Relaxed structures from a DFT study of an adlayer of CH on Cu(111)

They can include metastable forms and reference structures, such as a clean host or a free molecule. Learned potentials proposed many of the starting structures, and made any amorphous part.

A slab (C8Cu64H8), relaxed in rev-vdW-DF2 with the first 32 atoms held:
80
Lattice="10.2041 0 0 -5.102 8.837 0 0 0 22.5" pbc="T T F"
Cu 1.276 0.736 6
Cu 3.826 0.736 6
Cu 6.378 0.736 6
Cu 8.929 0.736 6
Cu 0 2.946 6
Cu 2.551 2.946 6
Cu 5.102 2.946 6
Cu 7.653 2.946 6
Cu -1.276 5.155 6
Cu 1.275 5.155 6
Cu 3.826 5.155 6
Cu 6.378 5.155 6
Cu -2.551 7.364 6
Cu 0 7.364 6
Cu 2.551 7.364 6
Cu 5.102 7.364 6
Cu 0 0 8.083
Cu 2.551 0 8.083
Cu 5.102 0 8.083
Cu 7.653 0 8.083
Cu -1.276 2.209 8.083
Cu 1.275 2.209 8.083
Cu 3.826 2.209 8.083
Cu 6.378 2.209 8.083
Cu -2.551 4.418 8.083
Cu 0 4.418 8.083
Cu 2.551 4.418 8.083
Cu 5.102 4.418 8.083
Cu -3.827 6.628 8.083
Cu -1.276 6.628 8.083
Cu 1.276 6.628 8.083
Cu 3.826 6.628 8.083
Cu 0.02 1.496 10.147
Cu 2.525 1.513 10.078
Cu 5.097 1.472 10.148
Cu -1.295 3.626 10.147
Cu 3.774 3.718 10.107
Cu -2.56 5.888 10.149
Cu -1.268 8.134 10.136
Cu 1.245 8.079 10.111
Cu 3.871 8.116 10.145
Cu 7.654 1.405 10.193
Cu 6.386 3.635 10.207
Cu 1.235 3.736 10.194
Cu 5.085 5.84 10.153
Cu -0.035 5.901 10.212
Cu 2.522 5.942 10.18
Cu -3.8 8.123 10.248
Cu 1.441 2.217 12.216
Cu 4.815 2.954 12.163
Cu -1.326 5.023 12.166
Cu 4.945 7.104 12.231
Cu 2.593 7.664 12.243
Cu 9.293 0.752 12.347
Cu 3.45 0.897 12.261
Cu -2.107 7.239 12.314
Cu 5.79 0.439 12.383
Cu 6.364 5.032 12.356
Cu 3.596 5.068 12.39
Cu 7.196 2.451 12.489
C 3.051 3.173 13.029
Cu 0.412 6.737 13.025
C 7.543 0.63 13.21
Cu -3.758 8.72 13.239
Cu 1.465 4.425 13.284
C -0.775 8.316 13.302
Cu -0.724 3.035 13.446
C -3.747 6.77 13.37
C 7.707 4.023 13.457
C 2.334 6.171 13.451
C 0.39 1.462 13.68
C -0.293 4.973 13.816
H 3.219 2.945 14.104
H 7.556 0.531 14.31
H -3.648 6.483 14.433
H -0.896 8.458 14.393
H 7.552 4.314 14.507
H 2.626 6.364 14.5
H 0.441 1.479 14.79
H -0.652 5.283 14.807

A slab (C8Cu64H8), relaxed in rev-vdW-DF2 with the first 32 atoms held:
80
Lattice="10.2041 0 0 -5.102 8.837 0 0 0 22.5" pbc="T T F"
Cu 1.276 0.736 6
Cu 3.826 0.736 6
Cu 6.378 0.736 6
Cu 8.929 0.736 6
Cu 0 2.946 6
Cu 2.551 2.946 6
Cu 5.102 2.946 6
Cu 7.653 2.946 6
Cu -1.276 5.155 6
Cu 1.275 5.155 6
Cu 3.826 5.155 6
Cu 6.378 5.155 6
Cu -2.551 7.364 6
Cu 0 7.364 6
Cu 2.551 7.364 6
Cu 5.102 7.364 6
Cu 0 0 8.083
Cu 2.551 0 8.083
Cu 5.102 0 8.083
Cu 7.653 0 8.083
Cu -1.276 2.209 8.083
Cu 1.275 2.209 8.083
Cu 3.826 2.209 8.083
Cu 6.378 2.209 8.083
Cu -2.551 4.418 8.083
Cu 0 4.418 8.083
Cu 2.551 4.418 8.083
Cu 5.102 4.418 8.083
Cu -3.827 6.628 8.083
Cu -1.276 6.628 8.083
Cu 1.276 6.628 8.083
Cu 3.826 6.628 8.083
Cu 0.023 1.405 10.132
Cu 2.596 1.424 10.137
Cu 1.236 3.65 10.119
Cu -1.281 3.679 10.126
Cu 3.828 3.695 10.099
Cu 2.45 5.886 10.122
Cu 5.032 5.872 10.11
Cu -1.245 8.128 10.129
Cu 1.241 8.148 10.139
Cu 3.778 8.066 10.091
Cu 5.172 1.528 10.161
Cu 6.433 3.727 10.173
Cu -2.583 5.929 10.189
Cu 7.724 1.471 10.331
Cu -0.061 5.901 10.308
Cu -3.872 8.055 10.289
Cu 2.667 2.937 12.107
Cu 2.502 7.419 12.128
Cu -0.514 2.562 12.217
Cu 5.048 3.119 12.185
Cu 3.544 5.205 12.238
Cu 9.51 0.082 12.338
Cu 4.042 0.888 12.293
Cu -1.575 5.012 12.299
Cu -2.245 7.489 12.332
Cu 6.051 6.024 12.366
Cu 1.55 0.859 12.523
Cu 0.9 4.511 12.545
Cu 0.151 6.745 12.945
C -4.163 7.891 12.971
C 1.175 2.651 13.248
C 1.922 5.948 13.265
Cu 6.056 0.15 13.449
C 5.058 4.742 13.394
Cu 6.824 3.905 13.536
C -0.888 8.226 13.542
Cu 7.789 1.739 13.605
C -1.495 3.501 13.635
C 2.921 8.657 13.595
C 5.815 2.096 13.703
H -4.208 7.82 14.081
H 2.201 5.974 14.334
H 1.127 2.67 14.351
H 4.658 4.722 14.425
H -0.966 3.696 14.582
H 3.185 8.19 14.562
H -1.3 8.311 14.563
H 5.281 2.202 14.666

A slab (C9Cu64H9), relaxed in rev-vdW-DF2 with the first 32 atoms held:
82
Lattice="10.2041 0 0 -5.102 8.837 0 0 0 22.5" pbc="T T F"
Cu 1.276 0.736 6
Cu 3.826 0.736 6
Cu 6.378 0.736 6
Cu 8.929 0.736 6
Cu 0 2.946 6
Cu 2.551 2.946 6
Cu 5.102 2.946 6
Cu 7.653 2.946 6
Cu -1.276 5.155 6
Cu 1.275 5.155 6
Cu 3.826 5.155 6
Cu 6.378 5.155 6
Cu -2.551 7.364 6
Cu 0 7.364 6
Cu 2.551 7.364 6
Cu 5.102 7.364 6
Cu 0 0 8.083
Cu 2.551 0 8.083
Cu 5.102 0 8.083
Cu 7.653 0 8.083
Cu -1.276 2.209 8.083
Cu 1.275 2.209 8.083
Cu 3.826 2.209 8.083
Cu 6.378 2.209 8.083
Cu -2.551 4.418 8.083
Cu 0 4.418 8.083
Cu 2.551 4.418 8.083
Cu 5.102 4.418 8.083
Cu -3.827 6.628 8.083
Cu -1.276 6.628 8.083
Cu 1.276 6.628 8.083
Cu 3.826 6.628 8.083
Cu 2.524 1.518 10.149
Cu 5.154 1.467 10.086
Cu -1.287 3.648 10.142
Cu 1.255 3.798 10.085
Cu 5.089 5.791 10.089
Cu -2.596 5.885 10.144
Cu -3.895 8.099 10.148
Cu 1.243 8.104 10.141
Cu 3.831 8.124 10.149
Cu 7.687 1.428 10.247
Cu 0.029 1.524 10.156
Cu 6.393 3.612 10.152
Cu -0.024 5.911 10.159
Cu -1.345 8.144 10.154
Cu 2.596 5.937 10.275
Cu 3.83 3.635 10.378
Cu 3.975 1.566 12.188
Cu 1.974 3.03 12.213
Cu 6.299 4.971 12.242
Cu -1.349 5.125 12.151
Cu 4.864 7.002 12.155
Cu -0.25 7.325 12.243
Cu -2.752 7.252 12.31
Cu 2.558 8.059 12.301
Cu 1.102 5.298 12.384
Cu 9.615 0.592 12.534
Cu 1.789 0.693 12.551
Cu -1.313 2.781 13.003
C -1.468 8.647 13.085
C 0.525 2.124 13.206
Cu 5.868 0.44 13.265
C -4.334 8.114 13.322
C 7.808 1.04 13.449
C 1.325 7.012 13.43
Cu 6.573 2.707 13.499
Cu 4.235 3.851 13.453
C -2.459 4.272 13.457
Cu 3.088 5.968 13.55
C 5.003 5.677 13.588
C 2.273 4.228 13.674
C 4.811 2.052 13.884
H -1.539 8.594 14.188
H 0.65 2.164 14.309
H -4.323 8.015 14.419
H 8.064 0.792 14.503
H -2.486 4.711 14.471
H 5.511 5.876 14.545
H 1.067 7.057 14.506
H 1.801 4.006 14.646
H 4.402 1.692 14.843

A slab (C9Cu64H9), relaxed in rev-vdW-DF2 with the first 32 atoms held:
82
Lattice="10.2041 0 0 -5.102 8.837 0 0 0 22.5" pbc="T T F"
Cu 1.276 0.736 6
Cu 3.826 0.736 6
Cu 6.378 0.736 6
Cu 8.929 0.736 6
Cu 0 2.946 6
Cu 2.551 2.946 6
Cu 5.102 2.946 6
Cu 7.653 2.946 6
Cu -1.276 5.155 6
Cu 1.275 5.155 6
Cu 3.826 5.155 6
Cu 6.378 5.155 6
Cu -2.551 7.364 6
Cu 0 7.364 6
Cu 2.551 7.364 6
Cu 5.102 7.364 6
Cu 0 0 8.083
Cu 2.551 0 8.083
Cu 5.102 0 8.083
Cu 7.653 0 8.083
Cu -1.276 2.209 8.083
Cu 1.275 2.209 8.083
Cu 3.826 2.209 8.083
Cu 6.378 2.209 8.083
Cu -2.551 4.418 8.083
Cu 0 4.418 8.083
Cu 2.551 4.418 8.083
Cu 5.102 4.418 8.083
Cu -3.827 6.628 8.083
Cu -1.276 6.628 8.083
Cu 1.276 6.628 8.083
Cu 3.826 6.628 8.083
Cu 5.12 1.49 10.147
Cu -1.297 3.678 10.141
Cu 3.771 3.662 10.139
Cu 6.39 3.701 10.147
Cu -0.014 5.902 10.138
Cu 2.547 5.932 10.144
Cu 5.089 5.87 10.128
Cu -1.308 8.086 10.138
Cu 2.532 1.447 10.169
Cu 0.006 1.471 10.211
Cu 7.679 1.48 10.178
Cu 1.246 3.672 10.162
Cu -2.585 5.926 10.172
Cu -3.844 8.111 10.193
Cu 1.261 8.138 10.168
Cu 3.848 8.129 10.192
Cu 3.955 0.745 12.181
Cu 5.015 2.992 12.153
Cu 3.858 5.132 12.222
Cu -1.315 5.183 12.151
Cu 1.261 5.15 12.232
Cu 5.088 7.187 12.205
Cu 6.403 0.811 12.337
Cu 2.454 2.784 12.329
Cu -0.116 2.991 12.282
Cu -0.129 7.344 12.273
Cu 2.568 7.505 12.263
Cu -0.334 0.652 13.282
Cu 6.88 4.22 13.348
C 5.48 5.556 13.344
Cu -2.893 6.729 13.254
C 2.557 4.372 13.413
C 1.27 6.619 13.405
C 7.994 0.183 13.507
Cu 2.014 0.341 13.483
C 1.124 2.049 13.542
Cu 8.014 2.15 13.506
C -1.441 8.114 13.499
C 6.09 2.374 13.597
C -1.372 3.905 13.577
C -4.447 7.9 13.891
H 5.092 5.573 14.38
H -0.906 4.159 14.545
H 2.552 4.409 14.513
H 1.327 6.65 14.504
H -1.036 8.12 14.528
H 2.589 8.689 14.517
H 5.645 2.14 14.579
H 1.048 2.48 14.555
H 5.485 7.59 14.91

A slab (C9Cu64H9), relaxed in rev-vdW-DF2 with the first 32 atoms held:
82
Lattice="10.2041 0 0 -5.102 8.837 0 0 0 22.5" pbc="T T F"
Cu 1.276 0.736 6
Cu 3.826 0.736 6
Cu 6.378 0.736 6
Cu 8.929 0.736 6
Cu 0 2.946 6
Cu 2.551 2.946 6
Cu 5.102 2.946 6
Cu 7.653 2.946 6
Cu -1.276 5.155 6
Cu 1.275 5.155 6
Cu 3.826 5.155 6
Cu 6.378 5.155 6
Cu -2.551 7.364 6
Cu 0 7.364 6
Cu 2.551 7.364 6
Cu 5.102 7.364 6
Cu 0 0 8.083
Cu 2.551 0 8.083
Cu 5.102 0 8.083
Cu 7.653 0 8.083
Cu -1.276 2.209 8.083
Cu 1.275 2.209 8.083
Cu 3.826 2.209 8.083
Cu 6.378 2.209 8.083
Cu -2.551 4.418 8.083
Cu 0 4.418 8.083
Cu 2.551 4.418 8.083
Cu 5.102 4.418 8.083
Cu -3.827 6.628 8.083
Cu -1.276 6.628 8.083
Cu 1.276 6.628 8.083
Cu 3.826 6.628 8.083
Cu -0.039 1.513 10.148
Cu 2.486 1.489 10.144
Cu 5.047 1.494 10.08
Cu -1.326 3.695 10.148
Cu -2.572 5.889 10.137
Cu -3.833 8.085 10.14
Cu 7.666 1.456 10.192
Cu 6.366 3.632 10.161
Cu 1.264 3.734 10.179
Cu 3.792 3.689 10.226
Cu 0.01 5.897 10.165
Cu 2.573 5.934 10.203
Cu 5.087 5.851 10.153
Cu -1.258 8.106 10.151
Cu 1.319 8.131 10.176
Cu 3.877 8.111 10.208
Cu 6.143 0.935 12.142
Cu 1.138 0.658 12.196
Cu 3.764 0.852 12.186
Cu -0.079 3.139 12.237
Cu 6.408 5.043 12.183
Cu -1.343 5.139 12.254
Cu 5.148 7.242 12.293
Cu -2.489 7.413 12.257
Cu 0.1 7.426 12.254
Cu 2.33 2.831 12.358
Cu 1.289 5.215 12.379
Cu 2.832 8.241 12.5
C 4.941 2.011 13.325
Cu 4.452 3.884 13.26
Cu 6.804 2.887 13.367
Cu 3.315 5.987 13.386
C -1.224 6.66 13.421
C 1.633 6.968 13.398
C 0.793 1.931 13.527
C -1.608 3.64 13.514
C -3.777 8.11 13.467
Cu 9.035 1.597 13.585
C 2.541 4.237 13.649
C 5.212 5.731 13.559
C 7.321 0.844 13.722
H 4.733 1.596 14.333
H -1.311 3.989 14.522
H -1.161 6.639 14.519
H 1.342 7.072 14.459
H 1.114 2.024 14.574
H 5.655 5.859 14.559
H -3.772 8.129 14.564
H 6.806 0.569 14.655
H 2.15 4.083 14.668

A slab (C10Cu64H10), relaxed in rev-vdW-DF2 with the first 32 atoms held:
84
Lattice="10.2041 0 0 -5.102 8.837 0 0 0 22.5" pbc="T T F"
Cu 1.276 0.736 6
Cu 3.826 0.736 6
Cu 6.378 0.736 6
Cu 8.929 0.736 6
Cu 0 2.946 6
Cu 2.551 2.946 6
Cu 5.102 2.946 6
Cu 7.653 2.946 6
Cu -1.276 5.155 6
Cu 1.275 5.155 6
Cu 3.826 5.155 6
Cu 6.378 5.155 6
Cu -2.551 7.364 6
Cu 0 7.364 6
Cu 2.551 7.364 6
Cu 5.102 7.364 6
Cu 0 0 8.083
Cu 2.551 0 8.083
Cu 5.102 0 8.083
Cu 7.653 0 8.083
Cu -1.276 2.209 8.083
Cu 1.275 2.209 8.083
Cu 3.826 2.209 8.083
Cu 6.378 2.209 8.083
Cu -2.551 4.418 8.083
Cu 0 4.418 8.083
Cu 2.551 4.418 8.083
Cu 5.102 4.418 8.083
Cu -3.827 6.628 8.083
Cu -1.276 6.628 8.083
Cu 1.276 6.628 8.083
Cu 3.826 6.628 8.083
Cu -0.016 1.446 10.14
Cu 2.523 1.437 10.088
Cu 5.099 1.533 10.148
Cu -1.308 3.648 10.147
Cu 1.194 3.694 10.131
Cu -2.541 5.874 10.109
Cu 2.498 5.929 10.123
Cu -1.227 8.115 10.133
Cu 3.804 3.706 10.171
Cu -0.026 5.9 10.157
Cu 5.047 5.878 10.163
Cu -3.819 8.042 10.215
Cu 3.873 8.085 10.16
Cu 1.316 8.186 10.198
Cu 7.7 1.459 10.305
Cu 6.383 3.653 10.254
Cu 3.798 0.791 12.139
Cu 2.385 2.809 12.065
Cu 6.444 5.312 12.14
Cu 1.242 0.682 12.178
Cu -1.379 4.98 12.238
Cu 6.199 1.167 12.307
Cu -0.155 2.779 12.293
Cu -2.427 7.427 12.271
Cu 0.209 7.485 12.298
Cu 1.083 5.013 12.389
Cu 2.768 8.194 12.377
Cu 3.387 5.664 12.453
Cu 5.143 7.341 12.468
Cu 4.657 3.495 12.691
C 1.736 6.703 13.19
C -1.09 6.562 13.336
C 2.653 4.136 13.361
C 5.08 5.421 13.422
C -1.367 3.644 13.649
Cu 8.451 1.579 13.674
Cu 6.92 3.496 13.711
C 0.424 1.49 13.82
C 5.361 2.137 14.036
C 4.07 8.299 13.958
C 6.549 1.527 14.338
H 1.718 6.63 14.294
H -0.998 6.442 14.427
C -0.171 0.417 14.54
H 0.962 2.193 14.467
H 2.605 4.165 14.463
H 5.028 5.467 14.522
H -0.847 3.904 14.586
H 4.49 2.005 14.694
H 3.631 7.626 14.707
H 6.654 0.885 15.224
H 0.021 0.355 15.624
